Relaxed structures from a DFT study of Al(N(CH3)2)2F adsorbed on Al/Rh-terminated RhAl(110)

They can include metastable forms and reference structures, such as a clean host or a free molecule. Learned potentials proposed many of the starting structures, and made any amorphous part.

A slab (Al33C4FH12N2Rh32), relaxed in rev-vdW-DF2 with the first 32 atoms held:
84
Lattice="10.3569 0 0 -3.4523 9.7646 0 0 0 25" pbc="T T F"
Rh 0.863 1.221 6
Al 3.452 1.221 6
Rh 6.042 1.221 6
Al 8.631 1.221 6
Al 0 3.662 6
Rh 2.589 3.662 6
Al 5.178 3.662 6
Rh 7.768 3.662 6
Rh -0.863 6.103 6
Al 1.726 6.103 6
Rh 4.315 6.103 6
Al 6.905 6.103 6
Al -1.726 8.544 6
Rh 0.863 8.544 6
Al 3.452 8.544 6
Rh 6.042 8.544 6
Al 0 0 8.114
Rh 2.589 0 8.114
Al 5.178 0 8.114
Rh 7.768 0 8.114
Rh -0.863 2.441 8.114
Al 1.726 2.441 8.114
Rh 4.315 2.441 8.114
Al 6.905 2.441 8.114
Al -1.726 4.882 8.114
Rh 0.863 4.882 8.114
Al 3.452 4.882 8.114
Rh 6.042 4.882 8.114
Rh -2.589 7.324 8.114
Al 0 7.324 8.114
Rh 2.589 7.324 8.114
Al 5.179 7.324 8.114
Rh 0.86 1.228 10.183
Rh 6.033 1.221 10.191
Al 8.633 1.223 10.23
Rh 2.586 3.66 10.189
Al 5.177 3.668 10.242
Rh 7.776 3.661 10.183
Rh -0.864 6.1 10.19
Al 1.711 6.082 10.216
Rh 4.313 6.11 10.181
Al -1.72 8.545 10.243
Rh 0.871 8.544 10.181
Rh 6.045 8.536 10.191
Al 3.46 8.554 10.245
Al 3.461 1.212 10.252
Al 0 3.662 10.252
Al 6.894 6.109 10.251
Rh 2.605 0.004 12.242
Rh 7.771 0.003 12.216
Rh 4.318 2.436 12.249
Rh 6.04 4.897 12.241
Rh 2.585 7.318 12.235
Rh 7.762 7.325 12.25
Rh 9.491 2.437 12.252
Rh 0.867 4.888 12.253
Al 1.73 2.442 12.422
Al 6.89 2.444 12.386
Al -1.726 4.886 12.422
Al 3.466 4.912 12.416
Al 0.024 7.347 12.418
Al -3.445 9.752 12.387
Al 5.164 7.316 12.855
Al 1.725 9.749 12.857
Al 2.866 7.712 14.639
N 4.82 7.472 14.862
N 2.001 9.48 14.867
H 7.168 0.971 14.985
H 5.452 9.501 15.002
H 4.508 5.377 15.146
H 0.12 8.511 15.165
H 3.581 0.493 15.529
C 6.219 0.801 15.515
H 5.646 1.746 15.486
H 6.16 5.943 15.507
H 6.681 8.307 15.483
C 5.601 8.541 15.519
C 5.09 6.201 15.584
C 0.717 9.326 15.599
F 2.209 6.786 15.893
H 6.435 0.556 16.57
H 4.806 6.291 16.645
H 5.304 8.654 16.577
H 0.903 9.085 16.658

A slab (Al33C4FH12N2Rh32), relaxed in rev-vdW-DF2 with the first 32 atoms held:
84
Lattice="10.3569 0 0 -3.4523 9.7646 0 0 0 25" pbc="T T F"
Rh 0.863 1.221 6
Al 3.452 1.221 6
Rh 6.042 1.221 6
Al 8.631 1.221 6
Al 0 3.662 6
Rh 2.589 3.662 6
Al 5.178 3.662 6
Rh 7.768 3.662 6
Rh -0.863 6.103 6
Al 1.726 6.103 6
Rh 4.315 6.103 6
Al 6.905 6.103 6
Al -1.726 8.544 6
Rh 0.863 8.544 6
Al 3.452 8.544 6
Rh 6.042 8.544 6
Al 0 0 8.114
Rh 2.589 0 8.114
Al 5.178 0 8.114
Rh 7.768 0 8.114
Rh -0.863 2.441 8.114
Al 1.726 2.441 8.114
Rh 4.315 2.441 8.114
Al 6.905 2.441 8.114
Al -1.726 4.882 8.114
Rh 0.863 4.882 8.114
Al 3.452 4.882 8.114
Rh 6.042 4.882 8.114
Rh -2.589 7.324 8.114
Al 0 7.324 8.114
Rh 2.589 7.324 8.114
Al 5.179 7.324 8.114
Rh 0.865 1.228 10.211
Al 3.441 1.228 10.245
Rh 6.045 1.218 10.175
Al 8.63 1.222 10.234
Rh 2.583 3.666 10.205
Al 5.167 3.669 10.246
Rh 7.768 3.663 10.178
Rh -0.853 6.096 10.175
Al 1.738 6.1 10.25
Rh 4.309 6.099 10.211
Al 6.912 6.106 10.232
Al -1.727 8.536 10.232
Rh 0.862 8.544 10.178
Al 3.451 8.545 10.234
Rh 6.035 8.549 10.176
Al 0.007 3.651 10.25
Rh 7.759 0.006 12.241
Rh 9.463 2.449 12.236
Rh 4.3 2.452 12.229
Rh 6.071 4.895 12.234
Rh -2.586 7.321 12.239
Rh 2.572 7.349 12.237
Rh -0.865 9.733 12.234
Rh 0.869 4.879 12.288
Al 5.164 0.017 12.392
Al 6.884 2.45 12.392
Al 5.195 7.333 12.383
Al 6.901 9.746 12.382
Al -1.69 4.909 12.454
Al -0.013 7.281 12.454
Al 1.713 2.394 12.743
Al 3.492 4.911 12.744
H -0.65 2.586 14.687
Al 1.488 4.438 14.672
H 2.522 7.07 14.696
N 1.489 2.476 14.767
N 3.338 5.09 14.769
H 3.488 1.829 15.108
H 4.611 3.418 15.102
H 0.001 0.991 15.167
H 4.245 6.986 15.17
C 0.149 2.081 15.265
C 3.267 6.484 15.27
H 2.243 0.63 15.493
C 2.488 1.706 15.54
C 4.395 4.4 15.54
H 5.329 4.988 15.497
F 0.665 5.019 16.024
H 0.029 2.362 16.326
H 2.965 6.501 16.332
H 2.503 2.016 16.6
H 4.107 4.278 16.599

A slab (Al33C4FH12N2Rh32), relaxed in rev-vdW-DF2 with the first 32 atoms held:
84
Lattice="10.3569 0 0 -3.4523 9.7646 0 0 0 25" pbc="T T F"
Rh 0.863 1.221 6
Al 3.452 1.221 6
Rh 6.042 1.221 6
Al 8.631 1.221 6
Al 0 3.662 6
Rh 2.589 3.662 6
Al 5.178 3.662 6
Rh 7.768 3.662 6
Rh -0.863 6.103 6
Al 1.726 6.103 6
Rh 4.315 6.103 6
Al 6.905 6.103 6
Al -1.726 8.544 6
Rh 0.863 8.544 6
Al 3.452 8.544 6
Rh 6.042 8.544 6
Al 0 0 8.114
Rh 2.589 0 8.114
Al 5.178 0 8.114
Rh 7.768 0 8.114
Rh -0.863 2.441 8.114
Al 1.726 2.441 8.114
Rh 4.315 2.441 8.114
Al 6.905 2.441 8.114
Al -1.726 4.882 8.114
Rh 0.863 4.882 8.114
Al 3.452 4.882 8.114
Rh 6.042 4.882 8.114
Rh -2.589 7.324 8.114
Al 0 7.324 8.114
Rh 2.589 7.324 8.114
Al 5.179 7.324 8.114
Rh 0.866 1.218 10.171
Al 3.47 1.228 10.237
Rh 6.039 1.216 10.204
Al 8.634 1.223 10.239
Al -0.002 3.656 10.239
Rh 2.587 3.664 10.179
Al 5.181 3.662 10.241
Rh 7.766 3.665 10.187
Rh -0.86 6.104 10.204
Al 1.72 6.109 10.242
Rh 4.323 6.098 10.177
Al 6.905 6.1 10.241
Al -1.728 8.529 10.236
Rh 0.857 8.548 10.209
Rh 6.04 8.544 10.178
Al 3.443 8.551 10.246
Rh 2.582 0.01 12.249
Rh 7.781 0.006 12.241
Rh -0.861 2.438 12.248
Rh 4.309 2.451 12.239
Rh 0.862 4.865 12.239
Rh 2.59 7.326 12.225
Rh 7.755 7.323 12.237
Rh 6.038 4.885 12.252
Al 0.018 0.012 12.437
Al 1.72 2.416 12.434
Al 6.911 2.44 12.409
Al 3.447 4.887 12.409
Al 8.627 4.874 12.43
Al 5.176 7.328 12.408
Al 0.001 7.291 12.613
Al 5.201 0.015 12.778
F -0.14 7.49 14.547
Al -0.38 9.288 14.61
N 4.95 0.014 14.813
H 4.524 2.102 14.884
H 2.267 7.811 15.092
C 5.124 1.348 15.426
H 6.18 1.668 15.377
C 2.348 8.81 15.544
H 3.406 9.124 15.489
H 0.597 1.561 15.716
H 6.846 8.928 15.835
H 2.31 1.999 15.948
N -1.515 9.68 15.973
H -2.243 7.7 16.115
C 1.533 1.28 16.251
C -2.546 8.73 16.353
H 4.811 1.333 16.485
H 2.05 8.749 16.605
H 1.344 1.425 17.332
H -2.747 8.785 17.441

A slab (Al33C4FH12N2Rh32), relaxed in rev-vdW-DF2 with the first 32 atoms held:
84
Lattice="10.3569 0 0 -3.4523 9.7646 0 0 0 25" pbc="T T F"
Rh 0.863 1.221 6
Al 3.452 1.221 6
Rh 6.042 1.221 6
Al 8.631 1.221 6
Al 0 3.662 6
Rh 2.589 3.662 6
Al 5.178 3.662 6
Rh 7.768 3.662 6
Rh -0.863 6.103 6
Al 1.726 6.103 6
Rh 4.315 6.103 6
Al 6.905 6.103 6
Al -1.726 8.544 6
Rh 0.863 8.544 6
Al 3.452 8.544 6
Rh 6.042 8.544 6
Al 0 0 8.114
Rh 2.589 0 8.114
Al 5.178 0 8.114
Rh 7.768 0 8.114
Rh -0.863 2.441 8.114
Al 1.726 2.441 8.114
Rh 4.315 2.441 8.114
Al 6.905 2.441 8.114
Al -1.726 4.882 8.114
Rh 0.863 4.882 8.114
Al 3.452 4.882 8.114
Rh 6.042 4.882 8.114
Rh -2.589 7.324 8.114
Al 0 7.324 8.114
Rh 2.589 7.324 8.114
Al 5.179 7.324 8.114
Rh 0.822 1.232 10.231
Al 3.451 1.223 10.232
Rh 6.043 1.21 10.175
Rh 7.788 3.643 10.193
Rh 2.582 3.669 10.181
Al 5.171 3.66 10.236
Rh -0.843 6.093 10.166
Al 1.735 6.113 10.246
Rh 4.309 6.106 10.18
Al 6.9 6.101 10.214
Rh 0.87 8.543 10.181
Al 3.455 8.548 10.248
Al -1.727 8.55 10.242
Rh 6.042 8.555 10.201
Al 8.645 1.222 10.312
Al 0.001 3.653 10.277
Rh 2.612 0.006 12.228
Rh 4.298 2.441 12.241
Rh 6.046 4.887 12.221
Rh -2.565 7.277 12.204
Rh 7.794 0.045 12.333
Al 6.848 2.426 12.348
Al -1.719 4.892 12.35
Rh 0.884 4.906 12.256
Rh 2.606 7.348 12.259
Al 1.726 2.432 12.372
Al 3.473 4.894 12.431
Al 0.016 7.345 12.409
Al 5.176 7.341 12.399
Al 5.21 0.013 12.49
Rh -0.87 2.474 12.453
Al -3.392 9.625 12.755
Al 8.664 0.864 14.612
N 9.14 2.719 14.717
H 7.025 3.081 14.843
N 6.818 9.534 14.79
H 1.649 1 14.993
H 8.031 4.545 14.971
H 5.415 7.924 14.983
H 0.887 2.787 15.076
C 7.98 3.469 15.233
H 0.066 4.351 15.189
H 7.133 7.45 15.163
C -0.035 3.271 15.405
C 6.393 8.24 15.381
C 1.14 0.175 15.508
H -1.601 9.096 15.53
F 7.65 0.547 15.926
H 7.942 3.381 16.334
H 0.919 0.474 16.547
H -0.135 3.146 16.501
H 6.278 8.346 16.473

A slab (Al33C4FH12N2Rh32), relaxed in rev-vdW-DF2 with the first 32 atoms held:
84
Lattice="10.3569 0 0 -3.4523 9.7646 0 0 0 25" pbc="T T F"
Rh 0.863 1.221 6
Al 3.452 1.221 6
Rh 6.042 1.221 6
Al 8.631 1.221 6
Al 0 3.662 6
Rh 2.589 3.662 6
Al 5.178 3.662 6
Rh 7.768 3.662 6
Rh -0.863 6.103 6
Al 1.726 6.103 6
Rh 4.315 6.103 6
Al 6.905 6.103 6
Al -1.726 8.544 6
Rh 0.863 8.544 6
Al 3.452 8.544 6
Rh 6.042 8.544 6
Al 0 0 8.114
Rh 2.589 0 8.114
Al 5.178 0 8.114
Rh 7.768 0 8.114
Rh -0.863 2.441 8.114
Al 1.726 2.441 8.114
Rh 4.315 2.441 8.114
Al 6.905 2.441 8.114
Al -1.726 4.882 8.114
Rh 0.863 4.882 8.114
Al 3.452 4.882 8.114
Rh 6.042 4.882 8.114
Rh -2.589 7.324 8.114
Al 0 7.324 8.114
Rh 2.589 7.324 8.114
Al 5.179 7.324 8.114
Rh 0.874 1.214 10.181
Al 3.456 1.228 10.249
Rh 6.037 1.224 10.179
Al 8.636 1.224 10.23
Al 0.001 3.659 10.24
Rh 2.593 3.66 10.185
Al 5.172 3.656 10.237
Rh 7.761 3.66 10.171
Rh -0.889 6.118 10.197
Al 1.726 6.098 10.227
Rh 4.325 6.105 10.2
Al 3.454 8.545 10.241
Rh 6.064 8.514 10.224
Rh 0.851 8.556 10.173
Al 6.907 6.114 10.296
Al -1.731 8.542 10.282
Rh 7.77 0.032 12.223
Rh -0.852 2.428 12.241
Rh 0.866 4.887 12.234
Rh 2.551 7.324 12.218
Rh 2.603 0.022 12.263
Rh 4.332 2.456 12.257
Rh 6.065 4.891 12.3
Al 0 0.005 12.381
Al 5.194 0.017 12.414
Al 1.733 2.463 12.436
Al 8.636 4.824 12.378
Rh -2.562 7.31 12.442
Al 0.006 7.327 12.373
Al 6.915 2.47 12.466
Al 3.473 4.887 12.45
Al 5.088 7.358 12.581
F 5.111 7.201 14.461
Al 6.385 5.867 14.578
N -2.513 7.13 14.723
H -1.108 5.525 14.911
H 5.507 3.111 15.14
H -0.399 7.153 15.086
H 6.693 8.894 15.062
H -1.89 9.125 15.151
C -1.294 6.539 15.301
C -2.72 8.435 15.383
C 5.776 3.486 16.14
N 6.191 4.871 16.076
H -1.391 6.464 16.401
H 6.573 2.83 16.548
H -2.758 8.307 16.483
H 4.887 3.361 16.792
H 6.745 6.468 17.349
C 6.488 5.4 17.394
H 7.333 4.867 17.88
H 5.615 5.303 18.07
